Relaxed structures from a DFT study of CCCC adsorbed on Al-terminated Al3Ta(110)

They can include metastable forms and reference structures, such as a clean host or a free molecule. Learned potentials proposed many of the starting structures, and made any amorphous part.

A slab (Al66C4Ta18), relaxed in rev-vdW-DF2 with the first 48 atoms held:
88
Lattice="10.8783 0 0 -2.7196 12.8247 0 0 0 22.5" pbc="T T F"
Al 1.36 2.138 6
Al 4.079 2.138 6
Al 6.799 2.138 6
Al 9.518 2.138 6
Al -1.36 6.412 6
Al 1.36 6.412 6
Al 4.079 6.412 6
Al 6.799 6.412 6
Al -1.36 10.687 6
Al 1.36 10.687 6
Al 4.079 10.687 6
Al 6.799 10.687 6
Al 0 0 7.36
Ta 2.72 0 7.36
Al 5.439 0 7.36
Ta 8.159 0 7.36
Ta 0 4.275 7.36
Al 2.72 4.275 7.36
Ta 5.439 4.275 7.36
Al 8.159 4.275 7.36
Al 0 8.55 7.36
Ta 2.72 8.55 7.36
Al 5.439 8.55 7.36
Ta 8.159 8.55 7.36
Al 1.36 2.138 8.72
Al 4.079 2.138 8.72
Al 6.799 2.138 8.72
Al 9.518 2.138 8.72
Al -1.36 6.412 8.72
Al 1.36 6.412 8.72
Al 4.079 6.412 8.72
Al 6.799 6.412 8.72
Al -1.36 10.687 8.72
Al 1.36 10.687 8.72
Al 4.079 10.687 8.72
Al 6.799 10.687 8.72
Ta 0 0 10.079
Al 2.72 0 10.079
Ta 5.439 0 10.079
Al 8.159 0 10.079
Al 0 4.275 10.079
Ta 2.72 4.275 10.079
Al 5.439 4.275 10.079
Ta 8.159 4.275 10.079
Ta 0 8.55 10.079
Al 2.72 8.55 10.079
Ta 5.439 8.55 10.079
Al 8.159 8.55 10.079
Al 1.358 2.139 11.398
Al 4.081 2.139 11.398
Al -1.353 6.408 11.405
Al 1.359 6.41 11.41
Al 4.074 6.413 11.406
Al 6.796 6.412 11.402
Al -1.358 10.673 11.388
Al 1.357 10.675 11.388
Al 6.808 2.147 11.464
Al 9.51 2.146 11.466
Al 4.074 10.707 11.492
Al 6.806 10.704 11.492
Ta 2.719 0.005 12.764
Ta 8.16 0.013 12.771
Ta 0.019 4.26 12.79
Ta 5.417 4.264 12.794
Ta 2.696 8.54 12.78
Ta 8.181 8.53 12.78
Al 8.157 4.326 12.926
Al 0.08 0.004 12.965
Al 5.358 0.008 12.963
Al 2.718 4.331 12.961
Al -0.001 8.525 12.991
Al 5.439 8.54 12.973
Al 1.392 2.181 14.03
Al 4.039 2.181 14.029
Al -1.31 10.657 14.018
Al 1.311 10.661 14.018
Al -1.357 6.404 14.057
Al 1.357 6.412 14.059
Al 4.082 6.414 14.059
Al 6.791 6.406 14.055
Al 6.791 2.411 14.323
Al 9.524 2.416 14.326
Al 3.989 10.415 14.286
Al 6.893 10.415 14.285
C 6.707 0.493 14.433
C 9.611 0.501 14.433
C 4.704 12.166 14.853
C 6.182 12.169 14.853

A slab (Al66C4Ta18), relaxed in rev-vdW-DF2 with the first 48 atoms held:
88
Lattice="10.8783 0 0 -2.7196 12.8247 0 0 0 22.5" pbc="T T F"
Al 1.36 2.138 6
Al 4.079 2.138 6
Al 6.799 2.138 6
Al 9.518 2.138 6
Al -1.36 6.412 6
Al 1.36 6.412 6
Al 4.079 6.412 6
Al 6.799 6.412 6
Al -1.36 10.687 6
Al 1.36 10.687 6
Al 4.079 10.687 6
Al 6.799 10.687 6
Al 0 0 7.36
Ta 2.72 0 7.36
Al 5.439 0 7.36
Ta 8.159 0 7.36
Ta 0 4.275 7.36
Al 2.72 4.275 7.36
Ta 5.439 4.275 7.36
Al 8.159 4.275 7.36
Al 0 8.55 7.36
Ta 2.72 8.55 7.36
Al 5.439 8.55 7.36
Ta 8.159 8.55 7.36
Al 1.36 2.138 8.72
Al 4.079 2.138 8.72
Al 6.799 2.138 8.72
Al 9.518 2.138 8.72
Al -1.36 6.412 8.72
Al 1.36 6.412 8.72
Al 4.079 6.412 8.72
Al 6.799 6.412 8.72
Al -1.36 10.687 8.72
Al 1.36 10.687 8.72
Al 4.079 10.687 8.72
Al 6.799 10.687 8.72
Ta 0 0 10.079
Al 2.72 0 10.079
Ta 5.439 0 10.079
Al 8.159 0 10.079
Al 0 4.275 10.079
Ta 2.72 4.275 10.079
Al 5.439 4.275 10.079
Ta 8.159 4.275 10.079
Ta 0 8.55 10.079
Al 2.72 8.55 10.079
Ta 5.439 8.55 10.079
Al 8.159 8.55 10.079
Al 4.088 2.12 11.446
Al 9.521 2.143 11.445
Al 1.333 6.45 11.409
Al 4.094 6.445 11.42
Al 6.8 6.408 11.412
Al 9.493 6.42 11.428
Al -1.361 10.678 11.403
Al 1.367 10.675 11.403
Al 4.076 10.684 11.416
Al 6.791 10.688 11.411
Al 1.345 2.113 11.48
Al 6.81 2.144 11.451
Al 2.573 4.377 12.68
Ta 8.176 0.007 12.789
Ta 2.701 8.536 12.796
Ta 8.142 8.567 12.78
Ta 0.027 12.793 12.761
Ta -0.057 4.281 12.883
Ta 5.402 4.278 12.868
Al 8.15 12.772 12.885
Al 8.117 4.285 13.016
Al -0.023 8.577 12.982
Al 5.433 8.569 12.99
Al 2.752 12.778 12.976
Al 6.8 2.115 14.143
Al 4.034 6.409 14.143
Al 9.479 6.447 14.082
Al 1.281 6.495 14.083
Al 6.792 6.473 14.061
Al -1.352 10.688 14.061
Al 1.37 10.673 14.053
Al 4.091 10.681 14.076
Al 6.796 10.686 14.071
Al 4.173 2.062 14.213
Al 9.458 2.113 14.159
C 3.781 4.307 14.258
Al 1.607 1.587 14.4
C 1.321 3.736 14.644
C 0.202 2.955 14.819
C 2.73 3.511 14.802

A slab (Al66C4Ta18), relaxed in rev-vdW-DF2 with the first 48 atoms held:
88
Lattice="10.8783 0 0 -2.7196 12.8247 0 0 0 22.5" pbc="T T F"
Al 1.36 2.138 6
Al 4.079 2.138 6
Al 6.799 2.138 6
Al 9.518 2.138 6
Al -1.36 6.412 6
Al 1.36 6.412 6
Al 4.079 6.412 6
Al 6.799 6.412 6
Al -1.36 10.687 6
Al 1.36 10.687 6
Al 4.079 10.687 6
Al 6.799 10.687 6
Al 0 0 7.36
Ta 2.72 0 7.36
Al 5.439 0 7.36
Ta 8.159 0 7.36
Ta 0 4.275 7.36
Al 2.72 4.275 7.36
Ta 5.439 4.275 7.36
Al 8.159 4.275 7.36
Al 0 8.55 7.36
Ta 2.72 8.55 7.36
Al 5.439 8.55 7.36
Ta 8.159 8.55 7.36
Al 1.36 2.138 8.72
Al 4.079 2.138 8.72
Al 6.799 2.138 8.72
Al 9.518 2.138 8.72
Al -1.36 6.412 8.72
Al 1.36 6.412 8.72
Al 4.079 6.412 8.72
Al 6.799 6.412 8.72
Al -1.36 10.687 8.72
Al 1.36 10.687 8.72
Al 4.079 10.687 8.72
Al 6.799 10.687 8.72
Ta 0 0 10.079
Al 2.72 0 10.079
Ta 5.439 0 10.079
Al 8.159 0 10.079
Al 0 4.275 10.079
Ta 2.72 4.275 10.079
Al 5.439 4.275 10.079
Ta 8.159 4.275 10.079
Ta 0 8.55 10.079
Al 2.72 8.55 10.079
Ta 5.439 8.55 10.079
Al 8.159 8.55 10.079
Al 1.349 2.141 11.418
Al 4.079 2.146 11.409
Al 6.81 2.162 11.438
Al -1.355 6.421 11.4
Al 1.368 6.41 11.413
Al 4.076 6.404 11.448
Al 6.793 6.396 11.439
Al -1.363 10.692 11.409
Al 1.352 10.683 11.41
Al 4.077 10.691 11.413
Al 6.802 10.699 11.412
Al 9.508 2.142 11.457
Ta -0.004 4.267 12.759
Ta 2.715 8.547 12.792
Ta 8.167 8.565 12.781
Ta -0.019 12.817 12.781
Ta 5.429 12.823 12.768
Ta 5.433 4.279 12.854
Al 8.183 4.317 12.855
Al 10.861 0.02 13.038
Al 2.695 4.26 13.006
Al 0 8.553 13
Al 5.429 8.59 12.953
Al 2.693 12.782 12.979
Al 4.024 2.094 14.047
Al -1.326 6.4 14.043
Al -1.375 10.684 14.043
Al 6.756 2.039 14.107
Al 1.344 2.139 14.068
Al 1.309 6.402 14.05
Al 6.916 6.551 14.099
Al 1.352 10.678 14.052
Al 4.077 10.7 14.068
Al 6.785 10.705 14.06
Al 9.523 2.147 14.237
Al 3.949 6.491 14.165
C 6.339 4.6 15.027
C 5.374 5.537 14.993
C 8.166 2.831 15.546
C 7.234 3.711 15.562

A slab (Al66C4Ta18), relaxed in rev-vdW-DF2 with the first 48 atoms held:
88
Lattice="10.8783 0 0 -2.7196 12.8247 0 0 0 22.5" pbc="T T F"
Al 1.36 2.138 6
Al 4.079 2.138 6
Al 6.799 2.138 6
Al 9.518 2.138 6
Al -1.36 6.412 6
Al 1.36 6.412 6
Al 4.079 6.412 6
Al 6.799 6.412 6
Al -1.36 10.687 6
Al 1.36 10.687 6
Al 4.079 10.687 6
Al 6.799 10.687 6
Al 0 0 7.36
Ta 2.72 0 7.36
Al 5.439 0 7.36
Ta 8.159 0 7.36
Ta 0 4.275 7.36
Al 2.72 4.275 7.36
Ta 5.439 4.275 7.36
Al 8.159 4.275 7.36
Al 0 8.55 7.36
Ta 2.72 8.55 7.36
Al 5.439 8.55 7.36
Ta 8.159 8.55 7.36
Al 1.36 2.138 8.72
Al 4.079 2.138 8.72
Al 6.799 2.138 8.72
Al 9.518 2.138 8.72
Al -1.36 6.412 8.72
Al 1.36 6.412 8.72
Al 4.079 6.412 8.72
Al 6.799 6.412 8.72
Al -1.36 10.687 8.72
Al 1.36 10.687 8.72
Al 4.079 10.687 8.72
Al 6.799 10.687 8.72
Ta 0 0 10.079
Al 2.72 0 10.079
Ta 5.439 0 10.079
Al 8.159 0 10.079
Al 0 4.275 10.079
Ta 2.72 4.275 10.079
Al 5.439 4.275 10.079
Ta 8.159 4.275 10.079
Ta 0 8.55 10.079
Al 2.72 8.55 10.079
Ta 5.439 8.55 10.079
Al 8.159 8.55 10.079
Al 1.367 2.119 11.437
Al 4.082 2.129 11.449
Al 6.791 2.137 11.412
Al 9.515 2.147 11.401
Al -1.361 6.42 11.411
Al 1.362 6.412 11.408
Al 4.087 6.414 11.408
Al 6.8 6.421 11.413
Al -1.371 10.715 11.44
Al 1.359 10.694 11.41
Al 4.091 10.689 11.419
Al 6.809 10.693 11.454
Ta -0.004 4.291 12.785
Ta 5.441 4.274 12.79
Ta 2.738 8.531 12.793
Ta 8.169 8.558 12.761
Ta 5.44 12.817 12.762
Ta 2.728 0.004 12.856
Al 10.853 0.043 12.856
Al 2.731 4.31 12.947
Al 8.158 4.284 13.002
Al 0.019 8.508 12.972
Al 5.464 8.569 13.042
Al 2.744 12.809 13.007
Al 6.85 2.127 14.05
Al 9.482 2.127 14.042
Al 1.239 2.276 14.097
Al 1.361 6.411 14.059
Al 4.11 6.414 14.055
Al 6.819 6.423 14.051
Al 9.508 6.421 14.056
Al -1.318 10.588 14.111
Al 1.415 10.644 14.05
Al 4.093 10.688 14.069
Al 4.214 2.217 14.165
Al 6.794 10.697 14.234
C 1.815 0.334 15.027
C 2.785 1.266 14.991
C 8.149 11.384 15.542
C -1.797 12.266 15.558

A slab (Al66C4Ta18), relaxed in rev-vdW-DF2 with the first 48 atoms held:
88
Lattice="10.8783 0 0 -2.7196 12.8247 0 0 0 22.5" pbc="T T F"
Al 1.36 2.138 6
Al 4.079 2.138 6
Al 6.799 2.138 6
Al 9.518 2.138 6
Al -1.36 6.412 6
Al 1.36 6.412 6
Al 4.079 6.412 6
Al 6.799 6.412 6
Al -1.36 10.687 6
Al 1.36 10.687 6
Al 4.079 10.687 6
Al 6.799 10.687 6
Al 0 0 7.36
Ta 2.72 0 7.36
Al 5.439 0 7.36
Ta 8.159 0 7.36
Ta 0 4.275 7.36
Al 2.72 4.275 7.36
Ta 5.439 4.275 7.36
Al 8.159 4.275 7.36
Al 0 8.55 7.36
Ta 2.72 8.55 7.36
Al 5.439 8.55 7.36
Ta 8.159 8.55 7.36
Al 1.36 2.138 8.72
Al 4.079 2.138 8.72
Al 6.799 2.138 8.72
Al 9.518 2.138 8.72
Al -1.36 6.412 8.72
Al 1.36 6.412 8.72
Al 4.079 6.412 8.72
Al 6.799 6.412 8.72
Al -1.36 10.687 8.72
Al 1.36 10.687 8.72
Al 4.079 10.687 8.72
Al 6.799 10.687 8.72
Ta 0 0 10.079
Al 2.72 0 10.079
Ta 5.439 0 10.079
Al 8.159 0 10.079
Al 0 4.275 10.079
Ta 2.72 4.275 10.079
Al 5.439 4.275 10.079
Ta 8.159 4.275 10.079
Ta 0 8.55 10.079
Al 2.72 8.55 10.079
Ta 5.439 8.55 10.079
Al 8.159 8.55 10.079
Al 4.072 2.132 11.413
Al 6.806 2.135 11.41
Al 4.072 6.415 11.41
Al 6.806 6.417 11.413
Al -1.36 10.687 11.389
Al 1.369 10.69 11.39
Al 4.079 10.687 11.391
Al 6.79 10.685 11.39
Al 1.365 2.158 11.486
Al 9.514 2.161 11.482
Al 1.365 6.389 11.482
Al 9.513 6.392 11.486
Ta 2.741 8.587 12.729
Ta 8.139 8.61 12.742
Ta 0.019 12.764 12.742
Ta 5.418 12.787 12.729
Ta 5.439 4.275 12.754
Al 0.004 8.605 12.877
Al 8.155 12.769 12.877
Al 5.437 8.569 12.973
Al 2.721 12.805 12.973
Al 2.74 4.269 13.137
Al 8.138 4.28 13.137
Ta 0 4.275 13.215
Al 4.148 2.12 14.046
Al 6.728 2.124 14.039
Al 4.151 6.426 14.039
Al 6.73 6.429 14.046
Al -1.36 10.687 14.04
Al 1.384 10.674 14.034
Al 4.079 10.687 14.027
Al 6.774 10.7 14.034
Al 1.616 1.863 14.191
Al 9.266 1.875 14.182
Al 1.612 6.675 14.182
Al 9.262 6.687 14.191
C 0.001 2.367 15.098
C -0.001 6.183 15.098
C 0.001 3.644 15.537
C 0 4.905 15.537
